Relaxed point defects in TiHf3B8O20 (P1)

Each is one defect in a periodic cell, named by the atoms that it adds and removes. Nearby atoms may have rearranged, and its site needn't be the most stable one. Unless it was free, the lattice is the bulk crystal's, which may come from another functional.

O in place of one Hf atom (B32Hf11O81Ti4, charge +1, atomic moments summing to 2.6 μB), loosely relaxed in r2SCAN:
128
Lattice="8.6868 6.8408 -0.0159 -8.7359 6.903 -0.0259 -0.0974 6.845 8.9087" pbc="T T T"
O 0.973 2.758 0.268
O -3.395 9.645 0.264
O 0.954 9.629 0.331
O 5.329 9.625 0.275
O 1.528 5.332 0.531
O 5.86 5.317 0.519
O -2.899 5.373 0.454
O 1.472 12.218 0.458
B -6.73 8.737 0.675
B -2.354 8.729 0.68
B 1.998 8.704 0.714
B 6.374 8.717 0.686
O -7.385 7.61 1.361
O -3.02 7.6 1.388
O 1.338 7.577 1.366
O 5.707 7.584 1.376
Hf 0.005 4.174 1.543
B -2.43 6.283 1.472
O -0.991 6.294 1.54
B 1.966 6.307 1.544
B 6.325 6.279 1.512
Hf 4.318 11.034 1.538
Hf -4.38 11.061 1.507
Hf -0.024 11.058 1.538
B 1.942 13.151 1.481
O -5.326 6.327 1.634
O -5.737 9.241 1.642
O -0.993 13.201 1.632
O -1.35 2.394 1.699
O 3.394 6.324 1.701
O -1.383 9.224 1.679
O 2.982 9.215 1.705
O -3.122 5.748 2.72
O 1.238 12.633 2.726
O -3.141 12.691 2.736
O 1.24 5.781 2.778
O -7.844 9.658 2.835
O -3.502 9.66 2.846
Ti -0.24 7.486 2.894
Ti -4.419 7.587 2.941
Ti 4.338 7.598 2.933
O 5.225 9.611 2.87
B -6.419 9.667 2.902
B -2.08 9.69 2.932
O 0.859 9.698 2.878
Ti -0.078 14.451 2.925
B 2.26 9.669 2.957
B 6.652 9.652 2.954
O -5.86 11.018 3.038
O -1.456 4.162 3.136
O -1.53 11.042 3.061
O 2.874 10.997 3.127
B -2.146 12.185 3.726
B 2.226 12.155 3.746
B 2.227 5.22 3.754
B -2.099 5.326 3.751
O -5.875 8.739 3.884
O 2.782 8.697 3.937
O -1.523 8.795 3.93
O -1.548 15.618 3.902
O -1.117 6.352 3.973
O -1.085 13.095 4.115
O 3.288 13.078 4.123
O 3.228 6.14 4.235
O -3.426 7.54 4.638
O -3.469 14.399 4.627
O 0.905 14.368 4.616
O 1.021 7.484 4.858
O -7.288 11.679 4.88
O -2.916 11.849 4.925
B -2.367 8.444 5.049
O 1.449 11.853 4.952
O 5.852 11.868 4.962
B 1.988 15.256 5.022
B -2.382 15.297 5.052
B 2.114 8.496 5.174
O 5.665 9.546 5.709
O -3.019 9.586 5.724
O 1.321 16.403 5.655
O 1.391 9.583 5.789
B -2.423 10.903 5.907
B 1.953 10.92 5.943
B 6.254 10.88 5.931
Hf -4.431 12.929 5.938
Hf -0.104 12.972 5.924
Hf 4.277 12.959 5.937
O 0.442 6.857 5.999
B -6.751 10.855 5.955
O -5.327 10.895 6.026
O -1.006 10.937 6.014
O 3.367 10.925 6.046
O -1.09 17.579 6.043
O -1.451 14.79 6.109
O 2.915 14.774 6.107
O 3.029 7.946 6.177
O -1.459 8.058 6.176
O 0.848 7.533 7.201
O -3.123 11.338 7.181
O 5.589 11.308 7.201
O 1.227 11.365 7.208
O 1.307 18.002 7.227
O -3.557 14.349 7.265
O 0.807 14.342 7.254
O 5.162 14.338 7.261
B -2.093 7.418 7.42
Hf -4.455 9.528 7.405
Hf 4.273 9.519 7.399
Hf -0.158 9.61 7.387
B -6.391 14.314 7.372
B -2.146 14.325 7.389
B 2.222 14.31 7.395
Hf -0.093 16.359 7.419
O -5.936 12.983 7.473
O -1.549 13.005 7.524
O 2.83 13.004 7.566
O 7.167 12.988 7.598
B -6.522 11.823 8.225
B -2.179 11.879 8.215
B 2.204 11.863 8.245
B 6.583 11.86 8.23
O -1.604 8.375 8.431
O -6.037 15.221 8.394
O -1.654 15.23 8.406
O 2.688 15.255 8.393
O 3.257 10.935 8.62
O -1.116 10.978 8.627
O -1.117 17.824 8.604
O -5.42 10.988 8.65

O in place of one Hf atom (B32Hf11O81Ti4, charge -1, atomic moments summing to 0.9 μB), loosely relaxed in r2SCAN:
128
Lattice="8.6868 6.8408 -0.0159 -8.7359 6.903 -0.0259 -0.0974 6.845 8.9087" pbc="T T T"
O 0.956 9.649 0.234
O 5.328 9.625 0.249
O -3.433 9.679 0.231
O 1.05 2.738 0.424
O 1.554 5.454 0.442
O 5.865 5.33 0.482
O -2.78 5.364 0.525
O 1.468 12.203 0.471
B 6.355 8.689 0.647
B -6.609 8.661 0.743
B 2.013 8.741 0.653
B -2.39 8.779 0.663
O -3.101 7.642 1.335
O 1.38 7.628 1.321
O 5.682 7.553 1.333
O -7.314 7.584 1.402
B 1.971 6.305 1.48
B 6.314 6.266 1.498
B -2.392 6.362 1.52
Hf -0.041 11.02 1.51
Hf 4.363 11.036 1.523
Hf -4.396 11.112 1.486
B 1.961 13.109 1.503
O 0.539 3.434 1.616
O -5.308 6.272 1.632
O -1.454 9.342 1.629
O 2.98 9.278 1.649
O -0.992 13.174 1.619
O 3.437 6.328 1.652
O -1.034 6.654 1.705
O 7.286 9.053 1.72
O -5.666 9.238 1.689
O -7.831 9.616 2.75
O 1.228 12.596 2.731
O -3.118 12.667 2.714
O -3.097 5.834 2.754
O 1.343 5.949 2.786
O 0.869 9.669 2.826
Ti 0.013 7.489 2.918
Ti -4.363 7.589 2.942
O 5.201 9.562 2.852
B -6.32 9.72 2.92
O -3.516 9.689 2.857
B -2.086 9.685 2.929
B 2.286 9.669 2.924
B 6.649 9.665 2.944
Ti -0.17 14.37 2.948
Ti 4.28 7.58 2.976
O -5.888 11.072 3.039
O -1.551 4.115 3.146
O -1.502 11.031 3.112
O 2.887 10.996 3.139
B 2.225 5.346 3.749
B 2.224 12.146 3.749
B -2.159 12.16 3.731
B -2.092 5.257 3.752
O 2.792 8.695 3.895
O -5.916 8.8 3.915
O -1.541 8.753 3.895
O -1.535 15.6 3.911
O -1.095 13.088 4.124
O 3.269 13.098 4.107
O -1.036 6.179 4.153
O 3.338 6.195 4.17
O -3.444 7.562 4.649
O -3.447 14.402 4.649
O 0.883 14.395 4.615
O 0.914 7.513 4.749
O -7.273 11.872 4.918
O -2.945 11.858 4.913
O 5.781 11.843 4.96
O 1.452 11.861 4.963
B 1.971 8.414 5.095
B -2.343 8.454 5.054
B -2.376 15.298 5.066
B 1.951 15.303 5.052
O 5.707 9.541 5.74
O 1.342 9.578 5.733
O 1.293 16.442 5.694
O -3 9.591 5.753
Hf -0.067 6.098 5.945
B -6.785 10.914 5.898
B -2.438 10.921 5.9
B 1.934 10.876 5.934
B 6.287 10.867 5.913
Hf 4.248 12.954 5.913
O -5.373 10.923 6.014
O -1.015 10.946 5.956
O 3.352 10.897 6.027
O 7.699 10.875 6.028
Hf -4.457 12.975 5.953
Hf -0.09 12.962 5.955
O -1.416 7.943 6.123
O -1.435 14.781 6.12
O 2.913 14.805 6.087
O 2.942 7.932 6.159
O 1.228 11.313 7.21
O 5.578 11.297 7.197
O -3.164 11.403 7.162
O 5.151 14.334 7.241
O 0.812 14.355 7.239
O 1.211 18.193 7.167
O 0.809 7.473 7.322
O -3.551 14.349 7.265
Hf -0.137 16.398 7.349
B -2.123 7.449 7.388
Hf 4.245 9.516 7.356
Hf -4.455 9.556 7.363
Hf -0.181 9.582 7.36
B -6.527 14.345 7.39
B -2.138 14.317 7.404
B 2.226 14.325 7.364
O -5.914 13.032 7.538
O 2.82 13.001 7.474
O 7.147 12.967 7.501
O -1.517 13.006 7.555
B -2.125 11.837 8.233
B 6.552 11.827 8.203
B -6.516 11.876 8.221
B 2.191 11.893 8.245
O -1.619 8.325 8.417
O -6.033 15.278 8.406
O -1.672 15.265 8.391
O 2.719 15.253 8.365
O -1.182 10.835 8.459
O -5.436 10.996 8.617
O 3.253 10.958 8.615
O -1.12 17.843 8.571

O in place of one Hf atom (B32Hf11O81Ti4, charge +3, atomic moments summing to 2.6 μB), loosely relaxed in r2SCAN:
128
Lattice="8.6868 6.8408 -0.0159 -8.7359 6.903 -0.0259 -0.0974 6.845 8.9087" pbc="T T T"
O 5.341 9.607 0.244
O 0.961 9.652 0.238
O -3.441 9.678 0.258
O 1.069 2.748 0.353
O -2.778 5.341 0.527
O 5.83 5.326 0.486
O 1.45 5.487 0.476
O 1.477 12.179 0.468
B 2.026 8.758 0.626
B -6.633 8.669 0.694
B 6.359 8.663 0.663
B -2.381 8.775 0.658
O -7.387 7.584 1.302
O -3.077 7.63 1.325
O 1.37 7.605 1.262
O 5.661 7.548 1.392
B 1.986 6.325 1.549
B 6.301 6.253 1.505
B -2.414 6.365 1.52
Hf -0.064 11.036 1.483
Hf 4.347 11.017 1.508
Hf -4.383 11.076 1.537
B 1.924 13.12 1.457
O -5.333 6.333 1.613
O 3.415 6.267 1.649
O -1.004 13.146 1.606
O -1.015 6.624 1.682
O -5.689 9.142 1.729
O 7.332 9.103 1.689
O 2.992 9.228 1.662
O -1.422 9.282 1.653
O -0.521 4.72 1.827
O -3.127 12.622 2.727
O 1.23 12.638 2.724
O -3.078 5.827 2.756
O 1.357 6.039 2.829
B 6.585 9.306 2.838
O 0.875 9.564 2.841
O -0.53 4.289 2.941
Ti -4.492 7.599 2.852
B 2.313 9.63 2.932
O -3.5 9.667 2.875
B -2.073 9.684 2.938
O 5.323 9.767 2.851
Ti -0.077 14.345 2.912
Ti 4.261 7.451 2.996
Ti 0.053 7.678 3.026
B -6.381 9.646 2.955
O -6 11.028 2.989
O -7.801 9.356 3.054
O -1.477 11.016 3.109
O 2.848 10.987 3.1
B -2.132 12.149 3.735
B 2.224 12.147 3.747
B 2.205 5.301 3.756
O 2.838 8.681 3.911
O 7.189 8.742 3.935
O -1.484 8.778 3.928
O -5.822 8.778 3.978
B -2.474 6.037 4.089
O -1.081 13.093 4.118
O 3.291 13.085 4.1
O 3.351 6.122 4.16
O -1.08 6.241 4.171
O -3.231 7.359 4.583
O -3.446 14.393 4.628
O 0.92 14.361 4.643
O 0.918 7.524 4.739
O -7.294 11.85 4.913
O -2.901 11.829 4.928
O 1.45 11.849 4.966
O 5.71 11.898 4.992
B -2.276 8.433 5.085
B 2.024 8.404 5.108
B -2.399 15.325 5.065
B 1.978 15.266 5.085
O -3.026 9.526 5.714
O 5.672 9.567 5.709
O 1.321 16.408 5.725
O 1.359 9.553 5.753
B -6.78 10.89 5.897
B -2.475 10.864 5.908
B 6.268 10.881 5.899
Hf -0.112 12.98 5.945
Hf -0.061 6.05 5.99
O -5.373 10.907 6.006
B 1.919 10.871 5.95
O 7.679 10.891 5.999
Hf -4.44 12.945 5.954
Hf 4.17 12.908 6.002
O 2.955 7.889 6.144
O -1.039 10.885 6.096
O 3.331 10.9 6.089
O 2.919 14.74 6.114
O -1.445 14.818 6.109
O -1.371 7.932 6.153
O 1.192 11.304 7.227
O 5.557 11.279 7.215
O -3.212 11.374 7.153
O 5.155 14.303 7.236
O -3.567 14.377 7.249
O 1.197 18.192 7.157
O 0.845 7.437 7.315
O 0.793 14.34 7.255
Hf -0.15 16.398 7.338
B -2.125 7.419 7.411
Hf -0.087 9.422 7.361
Hf -4.466 9.521 7.365
Hf 4.272 9.48 7.37
B -6.475 14.309 7.393
B 2.2 14.311 7.396
B -2.158 14.352 7.383
O 7.145 12.944 7.512
O -5.886 12.997 7.541
O -1.579 13.02 7.519
O 2.784 12.983 7.57
B 6.524 11.813 8.22
B -6.513 11.851 8.212
B -2.221 11.887 8.17
B 2.133 11.868 8.244
O -1.199 10.88 8.329
O -1.612 8.303 8.434
O -5.971 15.233 8.401
O -1.678 15.272 8.386
O 2.714 15.252 8.36
O -5.446 10.959 8.615
O -1.139 17.828 8.586
O 3.105 10.92 8.724

O in place of one Ti atom (B32Hf12O81Ti3, charge +2, atomic moments summing to 3.4 μB), loosely relaxed in r2SCAN:
128
Lattice="8.6868 6.8408 -0.0159 -8.7359 6.903 -0.0259 -0.0974 6.845 8.9087" pbc="T T T"
O 0.965 9.62 0.244
O 5.285 9.606 0.238
O 0.987 2.783 0.278
O -3.382 9.66 0.254
O -2.831 5.338 0.498
O 1.501 5.383 0.47
O 5.86 5.366 0.481
O 1.471 12.216 0.468
B -2.34 8.726 0.646
B -6.703 8.747 0.651
B 2.013 8.711 0.679
B 6.365 8.754 0.68
O -7.316 7.617 1.263
O -2.999 7.593 1.331
O 1.346 7.597 1.386
O 5.738 7.607 1.438
Hf -0.043 4.236 1.476
B -2.372 6.305 1.498
B 1.98 6.301 1.504
B 6.2 6.278 1.513
Hf -4.4 11.044 1.482
Hf 0.012 10.957 1.502
Hf 4.316 11.051 1.484
B 1.96 13.198 1.472
O -5.29 6.319 1.644
O -0.949 6.298 1.639
O 3.399 6.319 1.634
O -1.441 2.556 1.659
O -1.366 9.21 1.656
O 2.974 9.241 1.675
O -5.724 9.288 1.655
O -1.02 13.075 1.675
O 1.279 5.768 2.742
O 1.311 12.547 2.691
O -3.195 12.615 2.695
O -3.083 5.815 2.755
O -3.504 9.59 2.835
O 5.179 9.681 2.848
O -0.631 13.768 2.847
O 0.978 3.006 2.851
Ti -4.372 7.579 2.944
B -2.079 9.615 2.914
O 0.869 9.628 2.865
B -6.358 9.693 2.925
B 2.292 9.651 2.94
B 6.606 9.718 2.918
Ti -0.037 7.582 2.975
Ti 4.265 7.62 2.954
O -5.786 11.043 3.141
O -1.551 10.981 3.057
O 2.874 10.997 3.117
O -1.467 4.192 3.162
B -2.259 12.067 3.667
B -2.112 5.342 3.79
B 2.254 5.301 3.761
B 2.24 12.151 3.768
O -5.926 8.712 3.89
O -1.517 8.726 3.908
O 2.838 8.735 3.921
O 7.158 8.918 3.997
O -1.163 13.064 4.003
O 3.313 6.233 4.133
O -1.044 6.247 4.158
O 3.27 13.08 4.157
O -3.414 14.445 4.568
O -3.42 7.533 4.66
O 0.939 7.52 4.655
O 1.422 11.8 4.92
O -7.261 11.879 4.927
O -2.894 11.869 4.927
O 0.994 14.33 4.896
O 5.799 11.835 4.956
B -2.338 8.428 5.082
B 2.014 8.411 5.089
B 2.05 15.306 5.111
B -2.395 15.357 5.073
O -2.993 9.578 5.728
O 1.352 16.439 5.723
O 1.372 9.546 5.765
O 5.703 9.556 5.805
B -6.762 10.928 5.908
B -2.407 10.883 5.913
B 1.945 10.867 5.915
B 6.29 10.882 5.943
Hf -4.47 12.974 5.94
Hf -0.06 6.095 5.963
O -0.992 10.915 6.003
O 3.355 10.909 6.031
O 7.707 10.889 6.04
O -5.348 10.956 6.017
Hf -0.072 12.894 5.987
Hf 4.284 12.952 5.952
O -1.393 7.93 6.145
O 2.963 7.885 6.117
O -1.43 14.762 6.071
O 3.012 14.846 6.158
O 5.591 11.345 7.207
O -3.119 11.352 7.173
O 1.222 11.357 7.182
O -3.542 14.339 7.229
O 0.832 14.343 7.222
O 1.205 18.209 7.164
O 0.845 7.47 7.276
O 5.184 14.323 7.278
Hf -0.13 16.41 7.341
B -2.098 7.46 7.429
Hf -4.45 9.537 7.36
Hf -0.088 9.496 7.373
Hf 4.252 9.511 7.377
B -6.48 14.349 7.381
B -2.133 14.322 7.358
B 2.268 14.324 7.394
O -5.89 13.03 7.545
O -1.527 13.009 7.542
O 2.823 12.999 7.515
O 7.203 12.985 7.559
B 6.57 11.85 8.221
B -6.519 11.885 8.213
B -2.161 11.86 8.203
B 2.199 11.868 8.217
O -1.608 8.374 8.443
O 2.718 15.216 8.419
O -5.99 15.305 8.352
O -1.646 15.258 8.353
O -5.468 10.973 8.603
O -1.09 10.963 8.559
O 3.253 10.963 8.615
O -1.124 17.834 8.61

O in place of one Ti atom (B32Hf12O81Ti3, charge -2), loosely relaxed in r2SCAN:
128
Lattice="8.6868 6.8408 -0.0159 -8.7359 6.903 -0.0259 -0.0974 6.845 8.9087" pbc="T T T"
O 0.901 9.61 0.201
O -3.403 9.653 0.242
O 0.982 2.791 0.257
O 5.268 9.56 0.262
O 5.767 5.35 0.445
O -2.837 5.323 0.519
O 1.504 5.383 0.486
B -6.703 8.76 0.613
O 1.53 12.12 0.569
B -2.363 8.73 0.653
B 1.962 8.749 0.65
B 6.396 8.721 0.711
O -7.276 7.577 1.05
O -3.018 7.594 1.326
B -6.688 6.411 1.413
O 1.346 7.611 1.371
O 5.826 7.554 1.439
B -2.378 6.306 1.51
B 1.991 6.314 1.507
Hf 4.304 11.011 1.513
Hf -4.393 11.085 1.491
Hf -0.144 11.07 1.469
O -0.991 12.869 1.493
B -2.341 13.103 1.475
Hf -0.036 4.165 1.563
O -5.27 6.347 1.645
O 3.415 6.337 1.621
O -5.736 9.293 1.636
O 2.905 9.316 1.628
O -1.427 2.534 1.655
O -0.962 6.341 1.65
O -1.405 9.235 1.654
O -3.128 12.628 2.724
O 0.977 3.071 2.841
O -3.101 5.839 2.76
O 1.304 5.814 2.755
O -3.518 9.568 2.84
O 5.168 9.611 2.844
O 1.318 12.82 2.809
Ti -4.367 7.616 2.93
Ti -0.02 7.604 2.947
B -2.094 9.627 2.936
O 0.816 9.628 2.859
B 2.235 9.666 2.917
B -6.406 9.775 2.895
Ti 4.415 7.553 2.955
B 6.646 9.638 2.965
O -1.516 4.192 3.125
O -1.565 10.955 3.117
O 2.784 11.049 3.07
O -5.734 11.086 3.12
O 0.744 14.231 3.347
B -2.115 5.317 3.765
B 2.289 5.315 3.752
B -2.185 12.108 3.79
B 2.269 12.184 3.795
O -1.543 8.701 3.912
O -5.884 8.793 3.89
O 2.817 8.755 3.885
O 7.131 8.818 3.981
O 3.325 6.244 4.141
O -1.048 6.227 4.154
O 3.314 13.08 4.166
O -1.189 12.933 4.3
O 0.917 7.533 4.644
O -3.454 14.397 4.65
O -3.431 7.515 4.677
O 0.96 14.332 4.685
O -3.056 11.743 4.929
O 1.444 11.842 4.944
O 5.78 11.821 4.935
O -7.234 11.903 4.946
B 2.009 8.423 5.047
B -2.362 15.334 5.031
B -2.356 8.4 5.088
B 2.083 15.365 5.061
O 1.36 9.558 5.737
O 1.327 16.438 5.688
O -3.026 9.523 5.77
O 5.69 9.545 5.799
Hf -0.075 6.086 5.949
B -6.775 10.921 5.918
B -2.475 10.852 5.922
B 1.935 10.876 5.923
B 6.28 10.864 5.911
Hf -0.191 12.873 5.927
Hf -4.479 12.966 5.931
O -5.37 10.923 6.043
O -1.054 10.873 6.021
O 3.349 10.905 6.021
O 7.695 10.899 6.021
Hf 4.277 12.936 5.963
O -1.41 7.901 6.138
O 2.939 7.87 6.085
O -1.436 14.803 6.121
O 2.959 14.82 6.112
O 0.829 7.469 7.242
O -3.15 11.313 7.208
O 1.227 11.317 7.192
O 5.554 11.35 7.17
O -3.575 14.349 7.244
O 0.795 14.359 7.196
O 1.194 18.198 7.182
O 5.165 14.308 7.285
Hf -0.161 16.367 7.323
B -2.106 7.448 7.431
Hf -4.463 9.515 7.39
Hf -0.095 9.516 7.393
Hf 4.257 9.523 7.366
B -2.163 14.321 7.366
B 2.19 14.321 7.371
B -6.497 14.36 7.355
O -1.59 12.994 7.527
O 2.787 13.005 7.503
O 7.171 12.969 7.548
O -5.914 13.039 7.578
B -2.168 11.833 8.222
B 6.507 11.838 8.216
B -6.52 11.863 8.246
B 2.182 11.863 8.225
O -5.996 15.366 8.273
O -1.615 8.377 8.42
O -1.668 15.226 8.382
O 2.681 15.229 8.384
O -5.439 10.971 8.589
O -1.095 10.959 8.561
O 3.258 10.983 8.613
O -1.201 17.789 8.551

O in place of one Ti atom (B32Hf12O81Ti3, charge +1, atomic moments summing to 2.6 μB), loosely relaxed in r2SCAN:
128
Lattice="8.6868 6.8408 -0.0159 -8.7359 6.903 -0.0259 -0.0974 6.845 8.9087" pbc="T T T"
O 5.282 9.61 0.236
O 0.992 2.784 0.257
O 0.973 9.631 0.259
O -3.377 9.66 0.252
O -2.826 5.335 0.496
O 1.503 5.379 0.472
O 5.858 5.365 0.483
O 1.474 12.226 0.467
B -2.335 8.726 0.649
B -6.703 8.752 0.64
B 2.016 8.713 0.685
B 6.364 8.758 0.681
O -7.325 7.623 1.254
O -2.997 7.591 1.322
O 1.348 7.599 1.386
O 5.72 7.608 1.426
Hf -0.05 4.215 1.488
B -2.372 6.304 1.496
B 1.98 6.299 1.506
B 6.196 6.283 1.513
Hf -4.399 11.045 1.49
Hf 0.034 10.991 1.536
Hf 4.324 11.047 1.508
B 1.938 13.192 1.507
O -0.949 6.308 1.641
O 3.399 6.314 1.63
O -5.732 9.287 1.65
O -1.44 2.55 1.651
O -5.3 6.33 1.655
O -1.358 9.205 1.659
O 2.986 9.233 1.675
O -1.04 13.116 1.693
O 1.282 5.771 2.745
O -3.197 12.625 2.702
O 1.29 12.57 2.703
O 0.963 2.991 2.824
O -3.085 5.814 2.753
O -3.503 9.59 2.833
Ti -4.385 7.576 2.939
B -2.08 9.616 2.909
O 0.886 9.64 2.868
B -6.386 9.702 2.916
B 2.315 9.663 2.947
O 5.19 9.657 2.854
B 6.622 9.697 2.927
O -0.751 13.853 2.878
Ti -0.042 7.577 2.965
Ti 4.269 7.621 2.957
O -5.783 11.044 3.133
O -1.556 10.982 3.051
O 2.908 10.985 3.123
O -1.469 4.191 3.155
B -2.26 12.069 3.673
B 2.231 12.142 3.728
B -2.107 5.33 3.78
B 2.259 5.298 3.76
O -5.929 8.719 3.884
O -1.519 8.729 3.91
O 2.839 8.726 3.923
O 7.161 8.882 3.99
O -1.157 13.041 4.019
O 3.313 6.227 4.141
O 3.27 13.08 4.147
O -1.041 6.243 4.155
O -3.427 14.434 4.585
O -3.424 7.531 4.661
O 0.936 7.522 4.656
O -2.914 11.85 4.921
O 1.431 11.798 4.912
O -7.258 11.879 4.931
O 0.99 14.329 4.88
O 5.807 11.833 4.958
B -2.342 8.423 5.08
B 2.014 8.408 5.087
B -2.387 15.349 5.059
B 2.041 15.305 5.099
O -2.99 9.572 5.738
O 1.348 16.435 5.725
O 1.376 9.548 5.763
O 5.71 9.552 5.803
B -6.761 10.924 5.909
B -2.41 10.883 5.91
B 1.952 10.871 5.907
B 6.298 10.877 5.943
Hf 4.283 12.946 5.941
Hf -4.468 12.977 5.933
Hf -0.059 6.1 5.963
O -0.994 10.916 5.989
O 3.362 10.908 6.029
O 7.714 10.891 6.047
O -5.348 10.951 6.02
Hf -0.071 12.894 5.98
O -1.395 7.923 6.14
O 2.964 7.885 6.118
O -1.424 14.763 6.074
O 3.004 14.839 6.149
O 5.6 11.334 7.211
O -3.118 11.355 7.172
O 1.227 11.358 7.176
O -3.538 14.343 7.231
O 0.832 14.346 7.229
O 1.209 18.207 7.166
O 0.847 7.467 7.275
O 5.183 14.316 7.274
B -2.099 7.458 7.427
Hf -4.452 9.535 7.364
Hf -0.091 9.505 7.371
Hf 4.258 9.514 7.38
B -6.477 14.348 7.379
B -2.126 14.323 7.356
B 2.265 14.324 7.393
Hf -0.127 16.42 7.356
O -5.886 13.03 7.543
O -1.521 13.01 7.537
O 2.827 13.001 7.514
O 7.203 12.984 7.561
B 6.575 11.847 8.229
B -6.515 11.889 8.219
B -2.152 11.859 8.203
B 2.2 11.868 8.217
O -5.98 15.3 8.349
O -1.612 8.376 8.437
O 2.715 15.221 8.416
O -1.639 15.262 8.351
O -1.089 10.956 8.549
O -5.465 10.978 8.61
O 3.257 10.964 8.614
O -1.113 17.844 8.626

O in place of one Ti atom (B32Hf12O81Ti3, charge -1, atomic moments summing to 0.9 μB), loosely relaxed in r2SCAN:
128
Lattice="8.6868 6.8408 -0.0159 -8.7359 6.903 -0.0259 -0.0974 6.845 8.9087" pbc="T T T"
O 0.9 9.607 0.211
O -3.398 9.656 0.244
O 0.98 2.796 0.255
O 5.266 9.565 0.261
O 5.784 5.358 0.446
O -2.836 5.322 0.515
O 1.501 5.381 0.486
B -2.364 8.725 0.646
B -6.704 8.768 0.611
O 1.518 12.125 0.571
B 1.965 8.74 0.654
B 6.386 8.724 0.709
O -7.275 7.583 1.048
O -3.017 7.589 1.32
B -6.678 6.42 1.397
O 1.343 7.607 1.372
O 5.806 7.56 1.447
B 6.344 6.213 1.516
B -2.377 6.302 1.507
B 1.987 6.311 1.506
Hf -0.118 11.017 1.483
Hf 4.305 11.018 1.51
Hf -4.404 11.074 1.49
Hf -0.039 4.17 1.553
O -5.27 6.344 1.641
O -0.961 6.335 1.649
O 3.41 6.339 1.62
O -5.738 9.3 1.632
O 2.909 9.304 1.636
O -1.011 12.894 1.556
O -1.439 2.538 1.656
O -1.401 9.221 1.65
O -3.15 12.61 2.713
O 0.974 3.07 2.838
O -3.099 5.833 2.759
O 1.298 5.807 2.753
O -3.519 9.563 2.841
O 5.162 9.625 2.847
O 1.315 12.832 2.819
Ti -4.363 7.614 2.929
B -2.096 9.61 2.931
O 0.816 9.632 2.855
B 2.236 9.672 2.918
B -6.408 9.772 2.894
Ti -0.03 7.583 2.951
Ti 4.369 7.582 2.957
B 6.635 9.649 2.962
O -1.511 4.189 3.133
O -1.569 10.944 3.103
O -5.736 11.083 3.126
O 2.774 11.055 3.061
O 0.719 14.194 3.357
B -2.201 12.093 3.742
B -2.114 5.315 3.769
B 2.282 5.313 3.751
B 2.274 12.182 3.807
O -1.537 8.698 3.909
O -5.892 8.782 3.882
O 2.81 8.762 3.892
O 7.131 8.82 3.977
O 3.32 6.246 4.134
O -1.043 6.223 4.155
O -1.199 12.962 4.216
O 3.319 13.074 4.169
O -3.461 14.407 4.636
O -3.428 7.52 4.676
O 0.914 7.531 4.65
O 0.958 14.317 4.7
O -3.007 11.784 4.935
O 1.435 11.84 4.945
O 5.788 11.823 4.944
O -7.237 11.903 4.947
B -2.371 15.334 5.028
B -2.349 8.403 5.087
B 2.001 8.424 5.055
B 2.09 15.359 5.062
O 1.358 9.56 5.747
O 1.334 16.433 5.686
O -3.011 9.542 5.753
O 5.698 9.544 5.801
B -6.772 10.922 5.914
B -2.453 10.862 5.925
B 1.935 10.876 5.927
B 6.286 10.863 5.916
Hf -0.179 12.882 5.942
Hf -4.496 12.974 5.932
Hf -0.074 6.087 5.951
O -5.364 10.927 6.036
O -1.034 10.893 6.014
O 3.349 10.906 6.022
O 7.702 10.893 6.027
Hf 4.281 12.936 5.964
O -1.408 7.907 6.142
O 2.936 7.868 6.088
O -1.439 14.777 6.103
O 2.964 14.816 6.113
O -3.141 11.317 7.201
O 1.219 11.332 7.19
O 5.568 11.346 7.18
O -3.57 14.343 7.242
O 0.8 14.335 7.188
O 1.199 18.19 7.184
O 0.829 7.468 7.253
O 5.17 14.312 7.286
Hf -0.154 16.374 7.316
B -2.103 7.451 7.433
Hf -4.458 9.519 7.387
Hf -0.094 9.512 7.397
Hf 4.256 9.526 7.368
B -2.16 14.319 7.363
B 2.202 14.315 7.372
B -6.498 14.359 7.363
O -1.576 12.995 7.531
O 2.798 13.005 7.509
O -5.915 13.037 7.581
O 7.181 12.972 7.556
B -2.166 11.831 8.223
B 6.522 11.84 8.218
B -6.522 11.859 8.247
B 2.181 11.868 8.226
O -5.994 15.365 8.276
O -1.614 8.373 8.43
O -1.664 15.236 8.368
O 2.677 15.231 8.384
O -5.442 10.97 8.593
O -1.094 10.957 8.559
O 3.259 10.986 8.61
O -1.18 17.8 8.568
